Relaxed point defects in YF3 (Pnma)

Each is one defect in a periodic cell, named by the atoms that it adds and removes. Nearby atoms may have rearranged, and its site needn't be the most stable one. Unless it was free, the lattice is the bulk crystal's, which may come from another functional.

O in place of one F atom (F71OY24, charge +1, atomic moments summing to 1.7 μB), loosely relaxed in r2SCAN:
96
Lattice="6.3779 -6.8623 4.3746 -6.3779 -6.8623 -4.3746 6.3779 0 -8.7491" pbc="T T T"
F 2.133 -6.396 -11.401
Y 2.347 -8.593 -10.655
O 2.688 -5.146 -9.61
F 1.017 -7.278 -9.251
Y 5.541 -8.568 -9.021
Y 5.54 -1.73 -9.021
F 3.328 -8.578 -8.391
Y 0.666 -5.149 -8.367
F 5.311 -10.724 -8.214
F -1.141 -6.445 -8.199
F 5.261 -6.401 -8.219
F 5.261 -3.898 -8.219
F 2.267 -6.381 -7.227
F 2.268 -3.917 -7.227
F 2.143 -10.725 -7.084
F 8.518 -6.435 -7.091
F 8.518 -3.862 -7.091
F 8.511 -10.763 -7.027
F 0.142 -8.562 -6.937
F 6.522 -8.566 -6.946
F 6.521 -1.734 -6.947
Y 4.022 -12.012 -6.816
Y 4.127 -5.15 -6.661
Y 2.366 -8.581 -6.314
Y 8.726 -8.566 -6.28
Y 2.367 -1.715 -6.314
F -0.126 -5.15 -6.195
F 6.309 -5.149 -6.177
F 6.2 -12.011 -6.138
F 4.24 -9.856 -6.035
F -2.152 -7.288 -6.014
F 4.248 -7.31 -6.009
F 4.248 -2.989 -6.009
F 4.241 -0.443 -6.035
F 1.12 -7.269 -4.959
F 1.12 -3.03 -4.96
F 1.072 -9.856 -4.905
F 7.395 -9.883 -4.877
F -5.314 -7.297 -4.854
F 7.435 -7.305 -4.885
F 7.434 -2.994 -4.885
F 9.429 -5.149 -4.761
F 3.031 -12.011 -4.744
Y -0.811 -8.597 -4.663
F -3.325 -5.149 -4.731
F 3.078 -5.149 -4.72
Y 5.53 -8.579 -4.628
Y 5.53 -1.718 -4.628
Y 0.833 -12.012 -4.101
Y 0.909 -5.15 -4.109
Y 7.236 -5.15 -4.082
F -3.035 -8.559 -3.969
F 3.33 -8.584 -3.968
F 9.705 -8.584 -4.016
F 3.33 -1.714 -3.968
F -0.969 -6.449 -3.923
F 5.326 -6.421 -3.851
F -0.969 -3.85 -3.923
F 5.326 -3.878 -3.85
F -1.048 -10.731 -3.848
F 5.237 -10.714 -3.824
F 11.689 -6.437 -3.839
F 2.102 -13.292 -2.685
F 2.103 -10.73 -2.686
F 2.156 -6.433 -2.703
F 8.52 -6.435 -2.709
Y -2.236 -5.15 -2.688
F 2.157 -3.865 -2.703
F 0.15 -8.573 -2.572
F 6.521 -8.598 -2.564
F 0.151 -1.725 -2.573
Y 3.967 -12.012 -2.452
Y 4.05 -5.151 -2.417
Y 2.354 -8.58 -1.9
Y 2.353 -1.718 -1.9
F -0.158 -12.011 -1.779
F -0.119 -5.15 -1.85
F 6.255 -5.149 -1.802
F -2.127 -9.844 -1.667
F 4.256 -7.304 -1.653
F -2.139 -7.232 -1.669
F -2.138 -3.068 -1.669
F 4.255 -2.996 -1.653
F 4.227 -9.874 -1.639
F 1.064 -9.865 -0.48
F 1.036 -7.285 -0.52
F 7.451 -7.305 -0.531
F 1.036 -3.013 -0.521
F 3.047 -5.149 -0.375
Y 5.567 -8.563 -0.288
Y 0.791 -12.012 0.282
Y 0.834 -5.149 0.266
F 3.344 -8.603 0.406
F 5.33 -6.43 0.526
Y 4.025 -5.15 1.92
F 4.252 -7.317 2.707

O in place of one F atom (F71OY24, charge +3), loosely relaxed in r2SCAN:
96
Lattice="6.3779 -6.8623 4.3746 -6.3779 -6.8623 -4.3746 6.3779 0 -8.7491" pbc="T T T"
F 2.13 -6.414 -11.405
Y 2.368 -8.608 -10.703
F 1.058 -7.408 -9.282
Y 5.651 -1.697 -9.113
Y 5.518 -8.589 -9.022
F 3.028 -5.102 -9.044
Y 0.79 -5.392 -8.536
F 3.318 -8.574 -8.362
F -1.1 -6.472 -8.251
F 5.329 -3.835 -8.264
F 5.321 -10.726 -8.214
F 5.364 -6.441 -8.222
F 1.788 -3.625 -7.218
F 2.112 -10.743 -7.063
F 2.138 -6.36 -7.079
F 8.531 -3.862 -7.109
F 0.144 -8.586 -7.015
F 8.461 -6.368 -7.047
F 6.514 -1.757 -6.975
F 8.435 -10.728 -6.9
Y 4.033 -11.975 -6.842
F 6.453 -8.683 -6.772
Y 4.101 -5.179 -6.841
Y 8.67 -8.522 -6.725
Y 2.291 -8.578 -6.326
F 6.249 -12.035 -6.2
F 6.248 -5.187 -6.16
F -0.106 -5.139 -6.239
F 4.068 -2.958 -6.178
F 4.205 -7.293 -6.063
F 4.307 -0.432 -6.073
F 4.183 -9.856 -6.01
F -2.099 -7.26 -6.002
Y 2.378 -1.488 -5.917
F 1.037 -9.844 -4.878
F -5.267 -7.285 -4.869
F 1.034 -7.286 -4.917
F 2.969 -5.083 -4.9
F 7.447 -3.052 -4.921
F 1.069 -2.944 -4.874
F 7.58 -7.582 -4.825
F 3.06 -12.018 -4.738
F 9.407 -5.151 -4.72
F -3.322 -5.078 -4.694
Y 5.571 -1.801 -4.704
F 9.309 -9.386 -4.584
Y -0.832 -8.563 -4.61
Y 5.38 -8.521 -4.634
Y 0.843 -5.145 -4.098
Y 7.218 -5.121 -4.066
Y 0.807 -11.942 -4.024
F 5.643 -10.646 -4.007
F -3.04 -8.565 -3.997
F 3.266 -8.555 -4.018
F 11.688 -6.459 -3.889
F 5.36 -6.414 -3.905
F -1.054 -3.859 -3.888
F 5.272 -3.884 -3.922
F 3.388 -1.67 -3.943
F -1.082 -10.719 -3.82
F -1.05 -6.416 -3.827
O 8.02 -9.164 -3.742
F 2.166 -13.27 -2.673
F 2.137 -10.711 -2.661
F 8.545 -6.476 -2.716
F 2.154 -6.411 -2.722
F 2.186 -3.843 -2.735
F 0.135 -8.578 -2.504
F 6.524 -8.475 -2.537
Y -2.341 -5.161 -2.451
F 0.162 -1.679 -2.539
Y 4.043 -12.003 -2.429
Y 4.049 -5.133 -2.412
Y 2.348 -8.563 -1.956
Y 2.42 -1.701 -1.863
F -0.131 -11.998 -1.778
F 4.325 -9.845 -1.801
F -0.126 -5.137 -1.815
F 6.259 -5.142 -1.814
F -2.079 -2.947 -1.788
F 4.291 -7.297 -1.72
F 4.294 -2.984 -1.658
F -2.131 -9.859 -1.645
F -2.136 -7.291 -1.646
F 1.104 -2.987 -0.543
F 1.102 -9.823 -0.393
F 1.109 -7.338 -0.42
F 7.361 -7.204 -0.404
F 3.052 -5.167 -0.385
Y 5.536 -8.578 -0.268
F 3.365 -8.611 0.201
Y 0.862 -5.116 0.228
Y 0.839 -12.013 0.299
F 5.253 -6.448 0.589
Y 4.027 -5.133 1.969
F 4.092 -7.36 2.797

O in place of one F atom (F71OY24, charge +2, atomic moments summing to 0.9 μB), loosely relaxed in r2SCAN:
96
Lattice="6.3779 -6.8623 4.3746 -6.3779 -6.8623 -4.3746 6.3779 0 -8.7491" pbc="T T T"
F 2.121 -6.347 -11.439
Y 2.345 -8.57 -10.675
F 1.016 -7.36 -9.265
F 3.03 -5.162 -9.211
Y 5.539 -8.594 -8.972
Y 5.557 -1.751 -9.05
F 3.33 -8.577 -8.361
Y 0.729 -5.369 -8.376
F 5.275 -3.878 -8.279
F 5.319 -10.755 -8.202
F -1.167 -6.474 -8.209
F 5.307 -6.439 -8.201
F 2.054 -3.793 -7.345
F 2.136 -10.732 -7.089
F 2.179 -6.429 -7.103
F 8.509 -6.312 -7.051
F 8.51 -3.814 -7.111
F 0.12 -8.56 -6.955
F 6.511 -1.74 -6.977
Y 4.017 -12.016 -6.811
F 8.214 -10.644 -6.759
Y 4.04 -5.143 -6.808
F 6.577 -8.684 -6.736
Y 2.334 -8.601 -6.305
Y 8.846 -8.287 -6.291
Y 2.332 -1.689 -6.315
F -0.149 -5.195 -6.208
F 6.233 -5.145 -6.187
F 6.201 -12.073 -6.136
F 4.179 -3.008 -6.09
F 4.227 -0.453 -6.051
F 4.227 -9.853 -6.015
F 4.223 -7.294 -6.032
F -2.174 -7.243 -5.983
O 8.079 -10.421 -5.342
F 1.074 -3.019 -4.976
F 1.063 -9.858 -4.898
F -5.32 -7.325 -4.901
F 1.076 -7.296 -4.916
F 7.42 -3.013 -4.908
F 7.426 -7.372 -4.82
F 9.414 -5.167 -4.783
F 3.029 -5.135 -4.815
F 3.082 -11.967 -4.706
Y 5.497 -1.768 -4.666
Y -0.826 -8.573 -4.646
Y 5.427 -8.506 -4.6
F -3.352 -4.998 -4.605
Y 0.848 -12 -4.12
F 9.694 -8.524 -4.086
Y 0.891 -5.152 -4.123
Y 7.213 -5.13 -4.093
F -3.034 -8.554 -3.965
F 3.295 -8.58 -3.958
F 3.314 -1.722 -4
F -1.038 -10.698 -3.863
F 5.507 -10.673 -3.908
F 11.676 -6.47 -3.853
F -1.007 -6.442 -3.86
F 5.293 -6.394 -3.856
F -1.002 -3.88 -3.878
F 5.288 -3.871 -3.866
F 2.116 -13.256 -2.669
F 2.104 -10.715 -2.652
F 2.14 -6.427 -2.691
F 8.508 -6.411 -2.699
F 2.156 -3.865 -2.735
F 6.525 -8.554 -2.608
F 0.141 -1.73 -2.584
F 0.14 -8.593 -2.495
Y -2.244 -5.21 -2.524
Y 3.993 -11.983 -2.443
Y 4.033 -5.143 -2.416
Y 2.334 -8.573 -1.87
Y 2.364 -1.718 -1.943
F -0.148 -11.987 -1.82
F -0.122 -5.165 -1.81
F 6.252 -5.132 -1.822
F -2.213 -2.999 -1.762
F 4.267 -9.86 -1.688
F 4.246 -7.309 -1.661
F 4.247 -2.976 -1.66
F -2.125 -9.835 -1.641
F -2.133 -7.277 -1.64
F 1.054 -3.011 -0.556
F 7.451 -7.298 -0.519
F 1.095 -9.895 -0.36
F 1.059 -7.316 -0.427
F 3.047 -5.134 -0.367
Y 5.567 -8.568 -0.284
Y 0.756 -12.105 0.196
Y 0.826 -5.12 0.261
F 3.335 -8.579 0.403
F 5.332 -6.394 0.487
Y 4.044 -5.055 1.882
F 4.351 -7.216 2.666

O in place of one F atom (F143OY48, charge -1), relaxed in r2SCAN:
192
Lattice="0 -13.7245 0 12.7558 -6.8623 0 0 -6.8623 13.1237" pbc="T T T"
Y 0.864 -12.009 0.277
Y 7.17 -12.008 0.312
Y 0.838 -5.146 0.277
Y 7.214 -5.146 0.274
F 3.323 -15.46 0.383
F 9.708 -15.442 0.392
F 3.322 -8.557 0.383
F 9.708 -8.574 0.392
F 11.7 -20.154 0.517
F 11.7 -17.588 0.517
F 11.697 -13.291 0.53
F 11.697 -10.726 0.53
F 5.325 -6.43 0.534
F 5.326 -3.861 0.535
F 5.31 -13.296 0.567
F 5.309 -10.72 0.567
F 8.524 -17.59 1.663
F 2.152 -13.308 1.657
F 8.516 -13.295 1.67
F 2.153 -10.709 1.656
F 8.515 -10.721 1.671
F 2.136 -6.425 1.669
F 8.524 -6.426 1.662
F 2.136 -3.868 1.669
F 6.539 -15.454 1.815
F 0.147 -8.571 1.8
F 6.539 -8.562 1.815
F 0.147 -1.721 1.801
Y 10.421 -18.87 1.92
Y 10.399 -12.008 1.916
Y 4.03 -5.146 1.919
Y 4.001 -12.008 2.16
F 12.636 -18.869 2.54
Y 2.361 -15.445 2.47
Y 8.743 -15.443 2.467
Y 2.361 -8.572 2.47
Y 8.743 -8.573 2.467
F 6.277 -12.008 2.606
F 12.612 -12.008 2.577
F 6.246 -5.146 2.58
F 4.249 -16.747 2.731
F 10.634 -16.723 2.717
F 4.274 -14.228 2.713
F 10.628 -14.157 2.725
F 10.628 -9.858 2.724
F 4.274 -9.788 2.713
F 4.249 -7.27 2.73
F 10.634 -7.292 2.718
F 7.45 -16.733 3.86
F 1.064 -14.201 3.852
F 7.47 -14.175 3.864
F 1.064 -9.817 3.851
F 7.47 -9.84 3.865
F 1.057 -7.281 3.855
F 7.45 -7.282 3.859
F 1.057 -3.012 3.855
F 9.439 -18.87 3.99
F 9.444 -12.007 4.001
F 3.052 -5.146 4.004
Y 11.929 -22.293 4.123
Y 5.556 -15.451 4.117
Y 11.929 -15.448 4.123
O 3.077 -12.008 4.091
Y 5.557 -8.565 4.118
Y 0.97 -12.009 4.577
Y 7.232 -18.87 4.661
Y 7.24 -12.008 4.673
Y 0.841 -5.146 4.655
F 3.34 -15.447 4.779
F 9.723 -15.45 4.775
F 3.34 -8.569 4.779
F 9.723 -8.568 4.775
F 11.733 -20.158 4.907
F 5.337 -17.593 4.916
F 11.733 -17.583 4.907
F 5.394 -13.319 4.897
F 11.707 -13.292 4.915
F 5.395 -10.697 4.898
F 11.707 -10.725 4.915
F 5.337 -6.423 4.915
F 8.531 -20.151 6.045
F 2.136 -17.589 6.05
F 8.53 -17.591 6.046
F 2.136 -6.427 6.049
F 2.046 -13.316 6.137
F 8.536 -13.295 6.051
F 2.046 -10.7 6.137
F 8.536 -10.722 6.053
F 0.138 -15.453 6.203
F 6.535 -15.455 6.191
Y 3.965 -12.008 6.152
F 0.138 -8.565 6.202
F 6.534 -8.56 6.192
Y 4.028 -18.871 6.3
Y 10.448 -18.871 6.284
Y 10.419 -12.009 6.306
Y 8.742 -15.448 6.845
Y 8.742 -8.57 6.846
Y 2.351 -15.433 6.855
F 6.254 -12.009 6.929
Y 2.351 -8.584 6.855
F 6.246 -18.872 6.957
F 12.565 -18.871 7.032
F 12.62 -12.008 6.961
F 10.63 -21.022 7.103
F 4.248 -16.727 7.097
F 10.63 -16.72 7.103
F 4.244 -14.158 7.068
F 10.628 -14.157 7.104
F 4.244 -9.858 7.067
F 10.628 -9.86 7.104
F 4.247 -7.289 7.098
F 7.438 -21.018 8.233
F 1.052 -16.731 8.238
F 7.438 -16.724 8.232
F 7.44 -14.16 8.224
F 7.439 -9.857 8.224
F 1.051 -7.287 8.238
F 1.048 -14.186 8.287
F 1.048 -9.832 8.286
F 3.049 -18.87 8.37
F 9.431 -18.871 8.372
F 3.043 -12.008 8.384
F 9.429 -12.008 8.373
Y 11.919 -22.301 8.497
Y 5.542 -15.433 8.472
Y 11.919 -15.441 8.497
Y 5.542 -8.585 8.472
Y 0.838 -18.871 9.038
Y 7.219 -18.871 9.03
Y 0.845 -12.009 9.02
Y 7.207 -12.009 9.001
F 9.704 -22.302 9.145
F 3.338 -15.433 9.14
F 9.704 -15.441 9.145
F 3.338 -8.585 9.14
F 11.697 -24.452 9.285
F 5.328 -20.156 9.282
F 11.698 -20.16 9.309
F 5.328 -17.587 9.281
F 11.698 -17.581 9.309
F 5.332 -13.296 9.276
F 11.696 -13.29 9.284
F 5.332 -10.723 9.274
F 2.138 -20.166 10.402
F 8.51 -20.154 10.419
F 2.138 -17.577 10.404
F 8.509 -17.587 10.419
F 2.131 -13.291 10.436
F 8.504 -13.29 10.412
F 2.131 -10.726 10.437
F 8.503 -10.727 10.412
F 6.522 -22.299 10.549
F 6.522 -15.442 10.549
F 0.132 -15.447 10.576
Y 4.024 -12.009 10.649
F 0.132 -8.57 10.577
Y 4.025 -18.871 10.682
Y 10.401 -18.871 10.679
Y 10.397 -12.008 10.67
Y 8.719 -22.301 11.216
Y 2.355 -15.436 11.219
Y 8.719 -15.441 11.216
Y 2.356 -8.581 11.219
F 12.617 -25.733 11.322
F 6.231 -18.871 11.338
F 12.608 -18.871 11.343
F 6.229 -12.008 11.329
F 10.611 -23.584 11.464
F 4.246 -21.024 11.469
F 10.611 -21.022 11.477
F 4.245 -16.718 11.47
F 10.611 -16.719 11.476
F 4.251 -14.157 11.465
F 10.611 -14.157 11.465
F 4.252 -9.86 11.463
F 7.426 -23.582 12.604
F 7.423 -21.016 12.608
F 1.056 -16.718 12.601
F 7.423 -16.726 12.608
F 1.051 -14.154 12.608
F 7.426 -14.16 12.604
F 1.052 -9.862 12.608
F 1.056 -7.3 12.602
F 2.991 -18.873 12.672
F 3.051 -12.008 12.743
F 9.42 -12.008 12.736
F 9.409 -18.87 12.75
Y 5.533 -22.285 12.876
Y 11.92 -22.304 12.857
Y 5.532 -15.456 12.876
Y 11.92 -15.437 12.857

O in place of one F atom (F143OY48, atomic moments summing to 0.8 μB), relaxed in r2SCAN:
192
Lattice="0 -13.7245 0 12.7558 -6.8623 0 0 -6.8623 13.1237" pbc="T T T"
Y 0.835 -12.009 0.273
Y 7.227 -12.009 0.271
Y 0.841 -5.146 0.272
Y 7.22 -5.147 0.273
F 3.338 -15.438 0.384
F 9.71 -15.442 0.384
F 3.337 -8.58 0.384
F 9.71 -8.576 0.384
F 11.701 -20.154 0.524
F 11.701 -17.588 0.524
F 5.336 -13.302 0.511
F 11.704 -13.292 0.524
F 5.336 -10.715 0.512
F 11.704 -10.726 0.525
F 5.326 -6.428 0.522
F 5.326 -3.864 0.523
F 2.133 -13.298 1.646
F 2.133 -10.72 1.646
F 8.513 -17.588 1.664
F 8.519 -13.292 1.661
F 8.518 -10.725 1.661
F 2.138 -6.429 1.663
F 8.514 -6.429 1.663
F 2.138 -3.864 1.663
F 6.513 -15.437 1.802
F 0.139 -8.578 1.805
F 6.513 -8.58 1.802
F 0.14 -1.714 1.805
Y 10.408 -18.871 1.919
Y 4.032 -12.008 1.868
Y 10.41 -12.008 1.918
Y 4.031 -5.147 1.917
Y 2.349 -15.441 2.453
Y 8.729 -15.44 2.458
Y 2.348 -8.577 2.454
Y 8.73 -8.576 2.457
F 12.61 -18.87 2.579
F 6.242 -12.009 2.562
F 12.62 -12.008 2.572
F 6.238 -5.147 2.572
F 4.246 -16.714 2.708
F 10.622 -16.721 2.712
F 10.623 -14.157 2.713
F 4.229 -14.138 2.729
F 4.228 -9.878 2.73
F 10.624 -9.859 2.712
F 4.245 -7.304 2.707
F 10.621 -7.295 2.712
F 7.438 -14.158 3.846
F 7.439 -9.856 3.847
F 7.432 -7.293 3.849
F 1.056 -2.996 3.849
F 7.433 -16.722 3.851
F 1.06 -14.151 3.851
F 1.059 -9.867 3.851
F 1.055 -7.297 3.851
F 9.424 -18.87 3.992
O 3.092 -12.009 4.015
F 9.429 -12.007 3.99
F 3.049 -5.147 3.987
Y 5.542 -15.438 4.107
Y 11.916 -15.438 4.106
Y 5.542 -8.578 4.107
Y 11.917 -8.579 4.105
Y 7.214 -18.871 4.645
Y 7.214 -12.008 4.64
Y 0.84 -5.146 4.647
Y 0.817 -12.009 4.671
F 3.331 -15.439 4.764
F 9.708 -15.439 4.761
F 3.33 -8.578 4.765
F 9.708 -8.578 4.761
F 11.686 -20.161 4.906
F 5.323 -17.588 4.898
F 11.686 -17.581 4.907
F 5.344 -13.304 4.923
F 11.703 -13.29 4.9
F 5.343 -10.713 4.923
F 11.703 -10.726 4.9
F 5.322 -6.429 4.897
F 8.509 -20.155 6.039
F 2.135 -17.588 6.038
F 8.508 -17.589 6.041
F 2.13 -13.3 6.049
F 8.514 -13.292 6.036
F 2.131 -10.719 6.05
F 8.513 -10.727 6.037
F 2.134 -6.428 6.039
F 0.14 -15.438 6.179
F 6.521 -15.447 6.181
F 0.14 -8.579 6.179
F 6.521 -8.569 6.181
Y 4.028 -18.871 6.289
Y 10.394 -18.872 6.296
Y 4.035 -12.009 6.309
Y 10.405 -12.009 6.291
Y 2.351 -15.442 6.838
Y 8.73 -15.439 6.834
Y 2.351 -8.576 6.838
Y 8.73 -8.58 6.834
F 6.239 -18.872 6.946
F 12.615 -12.008 6.948
F 12.607 -18.872 6.953
F 6.252 -12.01 6.957
F 10.618 -21.02 7.092
F 4.246 -16.725 7.088
F 10.618 -16.724 7.092
F 4.244 -14.161 7.096
F 10.623 -14.157 7.087
F 4.244 -9.855 7.096
F 10.622 -9.861 7.087
F 4.245 -7.291 7.09
F 7.437 -21.019 8.229
F 1.053 -16.724 8.227
F 7.437 -16.724 8.229
F 1.053 -14.158 8.232
F 7.435 -14.159 8.228
F 1.052 -9.861 8.232
F 7.434 -9.86 8.227
F 1.053 -7.295 8.227
F 3.049 -18.871 8.364
F 9.426 -18.872 8.369
F 3.039 -12.009 8.38
F 9.429 -12.009 8.367
Y 11.917 -22.302 8.479
Y 5.543 -15.442 8.478
Y 11.917 -15.441 8.479
Y 5.542 -8.576 8.479
Y 0.837 -18.871 9.021
Y 7.218 -18.872 9.023
Y 0.835 -12.009 9.03
Y 7.219 -12.009 9.022
F 9.708 -22.304 9.136
F 3.33 -15.443 9.137
F 9.709 -15.439 9.136
F 3.33 -8.577 9.137
F 11.7 -24.45 9.275
F 5.327 -20.155 9.273
F 11.699 -20.154 9.277
F 5.327 -17.59 9.272
F 11.699 -17.588 9.278
F 5.325 -13.293 9.278
F 11.7 -13.292 9.274
F 5.325 -10.727 9.277
F 2.135 -20.155 10.41
F 8.514 -20.153 10.415
F 2.134 -17.589 10.41
F 8.514 -17.589 10.415
F 2.132 -13.293 10.419
F 8.514 -13.292 10.414
F 2.131 -10.726 10.42
F 8.514 -10.727 10.414
F 6.522 -22.303 10.551
F 0.139 -15.439 10.553
F 6.522 -15.438 10.551
F 0.139 -8.579 10.553
Y 4.028 -18.872 10.657
Y 10.405 -18.871 10.668
Y 4.026 -12.009 10.668
Y 10.406 -12.009 10.666
Y 8.733 -22.303 11.207
Y 2.351 -15.442 11.209
Y 8.733 -15.44 11.207
Y 2.351 -8.576 11.209
F 12.615 -25.733 11.321
F 6.24 -18.871 11.321
F 12.614 -18.872 11.325
F 6.238 -12.009 11.323
F 10.623 -23.585 11.46
F 4.245 -21.02 11.457
F 10.623 -21.02 11.462
F 4.246 -16.722 11.456
F 10.623 -16.723 11.462
F 4.243 -14.157 11.461
F 10.623 -14.157 11.46
F 4.244 -9.862 11.459
F 7.437 -23.587 12.598
F 7.441 -21.022 12.599
F 1.052 -16.722 12.596
F 7.44 -16.72 12.598
F 1.057 -14.159 12.604
F 7.438 -14.156 12.599
F 1.057 -9.859 12.603
F 1.052 -7.295 12.595
F 3.048 -18.871 12.725
F 9.433 -18.871 12.741
F 3.051 -12.009 12.741
F 9.429 -12.009 12.74
Y 5.546 -22.308 12.843
Y 5.546 -15.434 12.843
Y 11.918 -22.302 12.853
Y 11.918 -15.44 12.853

Ca in place of one Y atom (CaF72Y23, charge +1), loosely relaxed in r2SCAN:
96
Lattice="6.3779 -6.8623 4.3746 -6.3779 -6.8623 -4.3746 6.3779 0 -8.7491" pbc="T T T"
F 2.172 -6.457 -11.458
Y 2.362 -8.572 -10.657
F 1.05 -7.284 -9.289
F 3.059 -5.145 -9.123
Y 5.542 -8.595 -9.005
Y 5.544 -1.697 -9.005
Y 0.827 -5.148 -8.458
F 3.309 -8.574 -8.373
F 5.277 -10.699 -8.201
F -1.055 -6.446 -8.183
F 5.329 -6.433 -8.197
F 5.327 -3.859 -8.198
F 2.138 -10.718 -7.107
F 8.549 -10.698 -7.081
F 2.134 -6.431 -7.091
F 8.522 -6.436 -7.103
F 2.132 -3.859 -7.092
F 8.521 -3.857 -7.103
F 0.143 -8.579 -6.962
F 6.518 -8.576 -6.937
F 6.519 -1.721 -6.938
Y 4.034 -12.008 -6.846
Y 4.021 -5.147 -6.831
Y 2.348 -8.58 -6.297
Y 8.739 -8.583 -6.282
Y 2.347 -1.709 -6.294
F -0.132 -5.146 -6.165
F 6.238 -5.145 -6.163
F 6.162 -12.005 -6.079
F 4.229 -9.86 -6.015
F -2.146 -7.292 -6.009
F 4.235 -7.298 -6.032
F 4.234 -2.995 -6.033
F 4.229 -0.434 -6.016
F 1.052 -9.867 -4.913
F 7.427 -9.87 -4.91
F 1.054 -7.298 -4.912
F 7.429 -7.293 -4.918
F 1.053 -2.996 -4.911
F 7.429 -3 -4.917
F 3.054 -12.008 -4.764
F 3.057 -5.145 -4.761
F 9.424 -5.148 -4.779
Y -0.834 -8.577 -4.656
Y 5.537 -8.574 -4.65
F -3.218 -5.145 -4.731
Y 5.537 -1.715 -4.653
Y 0.837 -12.012 -4.102
Y 0.847 -5.147 -4.102
Y 7.22 -5.148 -4.093
F -3.05 -8.592 -3.982
F 3.324 -8.576 -3.986
F 9.685 -8.58 -3.999
F 3.323 -1.718 -3.986
F -1.075 -10.719 -3.871
F 5.322 -10.709 -3.808
F 11.659 -6.459 -3.822
F -1.031 -6.439 -3.821
F 5.325 -6.431 -3.844
F -1.031 -3.853 -3.822
F 5.325 -3.861 -3.845
F 2.148 -13.29 -2.721
F 2.15 -10.726 -2.722
F 2.144 -6.427 -2.728
F 8.513 -6.432 -2.728
F 2.144 -3.86 -2.729
F 0.147 -8.584 -2.599
F 6.521 -8.577 -2.587
F 0.144 -1.709 -2.594
Y -2.36 -5.147 -2.461
Y 4.03 -5.148 -2.46
Y 4.028 -12.011 -2.448
F -0.146 -12.01 -1.899
Y 2.346 -8.572 -1.918
Y 2.346 -1.717 -1.918
F -0.135 -5.144 -1.793
F 6.24 -5.145 -1.807
F -2.124 -9.866 -1.659
F 4.241 -7.299 -1.663
F 4.239 -2.996 -1.664
F 4.234 -9.864 -1.634
F -2.11 -7.3 -1.642
F -2.111 -2.992 -1.642
F 1.039 -7.274 -0.552
F 1.041 -3.017 -0.551
F 1.051 -9.812 -0.55
F 7.429 -7.291 -0.535
F 1.052 -0.481 -0.547
F 3.039 -5.145 -0.398
Y 5.545 -8.575 -0.28
Ca 0.843 -12.008 0.237
Y 0.833 -5.146 0.277
F 3.328 -8.565 0.391
F 5.299 -6.435 0.503
Y 4.032 -5.146 1.917
F 4.255 -7.29 2.716
